Relaxed structures: P63/mmc Ta2GaC(0001) on F-43m ZnSe(110)

11 cells of Ta2GaC(0001) on 4 of ZnSe(110), with [5-4-10] along [1-10]; the film is strained by +2.6% and −3.8% in the plane and +0.6% along its normal. The learned potential PET-MAD placed the film on the substrate, for up to three pairs of terminations. DFT then relaxed up to 6 Å on each side of the interface, with the rest of the substrate held and the rest of the film rigid, and the same atoms of each slab alone.

The interface (22 C, 22 Ga, 40 Se, 44 Ta and 40 Zn atoms), relaxed in r2SCAN+rVV10:
168
Lattice="7.9828 0 0 0 11.2894 0 0 0 46.08" pbc="T T F"
Se 3.988 4.357 7.094
Se 7.98 4.357 7.094
Se 3.988 10.001 7.094
Se 7.98 10.001 7.094
Zn 1.991 3.236 7.727
Zn 5.983 3.236 7.727
Zn 1.991 8.88 7.727
Zn 5.983 8.88 7.727
Zn 0.001 5.633 9.163
Zn 3.992 5.633 9.163
Zn 0.001 11.277 9.163
Zn 3.992 11.277 9.163
Se 1.995 1.408 9.264
Se 5.987 1.408 9.264
Se 1.995 7.052 9.264
Se 5.987 7.052 9.264
Se 0.001 4.252 11.219
Se 3.992 4.252 11.219
Se 0.001 9.897 11.219
Se 3.992 9.897 11.219
Zn 1.997 2.833 11.263
Zn 5.989 2.833 11.263
Zn 1.997 8.478 11.263
Zn 5.989 8.478 11.263
Zn 0 0 13.232
Zn 3.991 0 13.232
Se 1.996 1.411 13.232
Se 5.987 1.411 13.232
Zn 0 5.645 13.232
Zn 3.991 5.645 13.232
Se 1.996 7.056 13.232
Se 5.987 7.056 13.232
Zn 1.996 2.822 15.228
Zn 5.987 2.822 15.228
Se 0 4.234 15.228
Se 3.991 4.234 15.228
Zn 1.996 8.467 15.228
Zn 5.987 8.467 15.228
Se 0 9.878 15.228
Se 3.991 9.878 15.228
Zn 0 0 17.224
Zn 3.991 0 17.224
Se 1.996 1.411 17.224
Se 5.987 1.411 17.224
Zn 0 5.645 17.224
Zn 3.991 5.645 17.224
Se 1.996 7.056 17.224
Se 5.987 7.056 17.224
Zn 1.996 2.822 19.22
Zn 5.987 2.822 19.22
Se 0 4.234 19.22
Se 3.991 4.234 19.22
Zn 1.996 8.467 19.22
Zn 5.987 8.467 19.22
Se 0 9.878 19.22
Se 3.991 9.878 19.22
Zn 3.939 0.09 21.133
Se 6.007 1.368 21.224
Se 1.954 1.465 21.24
Zn 4.064 5.629 21.216
Zn 7.939 5.697 21.172
Se 2.029 6.981 21.182
Zn 0.025 11.266 21.223
Se 5.97 7.131 21.276
Zn 2.053 3.003 23.14
Se 3.786 9.99 23.099
Zn 6.164 2.734 23.24
Se 4.157 4.18 23.161
Se 0.028 4.318 23.15
Zn 1.973 8.308 23.193
Zn 5.832 8.671 23.201
Se 0.015 9.779 23.162
Zn 7.332 4.947 25.392
Zn 0.783 10.393 25.378
Zn 3.583 10.876 25.35
Se 6.807 1.37 25.454
Se 2.11 2.409 25.541
Zn 4.623 4.814 25.457
Se 1.911 7.184 25.506
Se 5.249 8.227 25.605
Ta 0.23 2.727 27.405
Ta 2.393 0.667 27.503
Ta 5.293 1.703 27.537
Ta 3.806 6.853 27.458
Ta 1.631 8.896 27.523
Ta 3.126 3.702 27.577
Ta 6.049 4.761 27.6
Ta 0.937 5.802 27.552
Ta 6.739 7.883 27.607
Ta 4.574 9.916 27.61
Ta 7.452 10.985 27.597
C 2.651 5.464 28.744
C 5.549 6.498 28.747
C 3.376 8.546 28.75
C 4.091 0.353 28.794
C 6.99 1.404 28.778
C 1.9 2.379 28.765
C 4.826 3.411 28.801
C 7.758 4.431 28.788
C 0.493 7.513 28.776
C 6.287 9.58 28.802
C 1.19 10.623 28.776
Ta 5.804 0.002 30.036
Ta 0.731 1.051 30.012
Ta 3.629 2.064 30.044
Ta 6.546 3.089 30.022
Ta 1.463 4.105 30.027
Ta 4.35 5.162 30.005
Ta 7.277 6.162 30.033
Ta 2.203 7.191 30.014
Ta 5.075 8.2 30.033
Ta 0.021 9.231 30.027
Ta 2.896 10.266 30.023
Ga 2.479 0.706 32.191
Ga 5.382 1.733 32.191
Ga 0.301 2.759 32.191
Ga 3.204 3.785 32.191
Ga 6.107 4.812 32.191
Ga 1.027 5.838 32.191
Ga 3.93 6.864 32.191
Ga 6.833 7.891 32.191
Ga 1.753 8.917 32.191
Ga 4.656 9.943 32.191
Ga 7.559 10.97 32.191
Ta 5.805 0.008 34.346
Ta 0.725 1.034 34.346
Ta 3.628 2.061 34.346
Ta 6.531 3.087 34.346
Ta 1.451 4.113 34.346
Ta 4.354 5.14 34.346
Ta 7.256 6.166 34.346
Ta 2.176 7.192 34.346
Ta 5.079 8.219 34.346
Ta 7.982 9.245 34.346
Ta 2.902 10.271 34.346
C 4.099 0.348 35.609
C 7.002 1.375 35.609
C 1.922 2.401 35.609
C 4.825 3.427 35.609
C 7.728 4.454 35.609
C 2.648 5.48 35.609
C 5.551 6.506 35.609
C 0.471 7.532 35.609
C 3.374 8.559 35.609
C 6.277 9.585 35.609
C 1.197 10.611 35.609
Ta 2.389 0.683 36.858
Ta 5.291 1.71 36.858
Ta 0.211 2.736 36.858
Ta 3.114 3.763 36.858
Ta 6.017 4.789 36.858
Ta 0.937 5.815 36.858
Ta 3.84 6.841 36.858
Ta 6.743 7.868 36.858
Ta 1.663 8.894 36.858
Ta 4.566 9.92 36.858
Ta 7.469 10.947 36.858
Ga 0.692 1.012 38.998
Ga 3.595 2.038 38.998
Ga 6.498 3.065 38.998
Ga 1.418 4.091 38.998
Ga 4.321 5.117 38.998
Ga 7.224 6.144 38.998
Ga 2.144 7.17 38.998
Ga 5.046 8.196 38.998
Ga 7.949 9.223 38.998
Ga 2.869 10.249 38.998
Ga 5.772 11.275 38.998

The strained slab of P63/mmc Ta2GaC(0001) alone (22 C, 22 Ga and 44 Ta atoms), relaxed in r2SCAN+rVV10:
88
Lattice="7.9828 0 0 0 11.2894 0 0 0 25.6" pbc="T T F"
Ta 2.415 0.676 7.134
Ta 5.317 1.703 7.134
Ta 0.237 2.729 7.134
Ta 3.14 3.755 7.134
Ta 6.043 4.782 7.134
Ta 0.963 5.808 7.134
Ta 3.866 6.834 7.134
Ta 6.769 7.861 7.134
Ta 1.689 8.887 7.134
Ta 4.592 9.913 7.134
Ta 7.495 10.94 7.134
C 4.122 0.345 8.311
C 7.025 1.372 8.311
C 1.945 2.398 8.311
C 4.848 3.424 8.311
C 7.75 4.451 8.311
C 2.67 5.477 8.311
C 5.573 6.503 8.311
C 0.493 7.53 8.311
C 3.396 8.556 8.311
C 6.299 9.582 8.311
C 1.219 10.609 8.311
Ta 5.827 0.014 9.565
Ta 0.747 1.04 9.565
Ta 3.65 2.067 9.565
Ta 6.553 3.093 9.565
Ta 1.473 4.119 9.565
Ta 4.376 5.145 9.565
Ta 7.279 6.172 9.565
Ta 2.199 7.198 9.566
Ta 5.102 8.224 9.565
Ta 0.022 9.251 9.565
Ta 2.925 10.277 9.565
Ga 2.492 0.701 11.733
Ga 5.395 1.727 11.733
Ga 0.315 2.753 11.733
Ga 3.218 3.78 11.733
Ga 6.121 4.806 11.733
Ga 1.041 5.832 11.733
Ga 3.944 6.859 11.733
Ga 6.847 7.885 11.733
Ga 1.767 8.911 11.733
Ga 4.67 9.938 11.733
Ga 7.572 10.964 11.733
Ta 5.819 0.002 13.888
Ta 0.739 1.029 13.888
Ta 3.642 2.055 13.888
Ta 6.544 3.081 13.888
Ta 1.464 4.108 13.888
Ta 4.367 5.134 13.888
Ta 7.27 6.16 13.888
Ta 2.19 7.187 13.888
Ta 5.093 8.213 13.888
Ta 0.013 9.239 13.888
Ta 2.916 10.265 13.888
C 4.113 0.343 15.151
C 7.016 1.369 15.151
C 1.936 2.395 15.151
C 4.839 3.421 15.151
C 7.742 4.448 15.151
C 2.662 5.474 15.151
C 5.565 6.501 15.151
C 0.485 7.527 15.151
C 3.388 8.553 15.151
C 6.29 9.579 15.151
C 1.21 10.606 15.151
Ta 2.402 0.678 16.399
Ta 5.305 1.704 16.399
Ta 0.225 2.731 16.399
Ta 3.128 3.757 16.399
Ta 6.031 4.783 16.399
Ta 0.951 5.809 16.399
Ta 3.854 6.836 16.399
Ta 6.756 7.862 16.399
Ta 1.677 8.888 16.399
Ta 4.579 9.915 16.399
Ta 7.482 10.941 16.399
Ga 0.706 1.006 18.54
Ga 3.609 2.033 18.54
Ga 6.512 3.059 18.54
Ga 1.432 4.085 18.54
Ga 4.334 5.112 18.54
Ga 7.237 6.138 18.54
Ga 2.157 7.164 18.54
Ga 5.06 8.191 18.54
Ga 7.963 9.217 18.54
Ga 2.883 10.243 18.54
Ga 5.786 11.27 18.54
